Relaxed crystal structures

MnPd3 (I4/mmm), relaxed in r2SCAN:
{"group": "I4/mmm", "cell": {"a": 3.902, "c": 15.64}, "sites": [["Mn", "4e", 0, 0, 0.1244], ["Pd", "4c", 0, 0.5, 0], ["Pd", "4d", 0, 0.5, 0.25], ["Pd", "4e", 0, 0, 0.3748]]}

MnRu3 (P63/mmc), relaxed in r2SCAN:
{"group": "P6_3/mmc", "cell": {"a": 5.383, "c": 4.296}, "sites": [["Mn", "2c", "1/3", "2/3", 0.25], ["Ru", "6h", 0.8324, 0.6648, 0.25]]}

MnRh3 (Pm-3m), relaxed in r2SCAN:
{"group": "Pm-3m", "cell": {"a": 3.802}, "sites": [["Mn", "1a", 0, 0, 0], ["Rh", "3c", 0, 0.5, 0.5]]}

MnOs3 (P63/mmc), relaxed in r2SCAN:
{"group": "P6_3/mmc", "cell": {"a": 5.413, "c": 4.291}, "sites": [["Mn", "2c", "1/3", "2/3", 0.25], ["Os", "6h", 0.8312, 0.6624, 0.25]]}

MnAl3 (I4/mmm), relaxed in r2SCAN:
{"group": "I4/mmm", "cell": {"a": 3.825, "c": 7.839}, "sites": [["Mn", "2a", 0, 0, 0], ["Al", "2b", 0, 0, 0.5], ["Al", "4d", 0, 0.5, 0.25]]}

Th3Mn (Cmcm), relaxed in r2SCAN:
{"group": "Cmcm", "cell": {"a": 3.577, "b": 12.41, "c": 10.301}, "sites": [["Th", "4c", 0, 0.0633, 0.25], ["Th", "8f", 0, 0.3646, 0.0435], ["Mn", "4c", 0, 0.7676, 0.25]]}
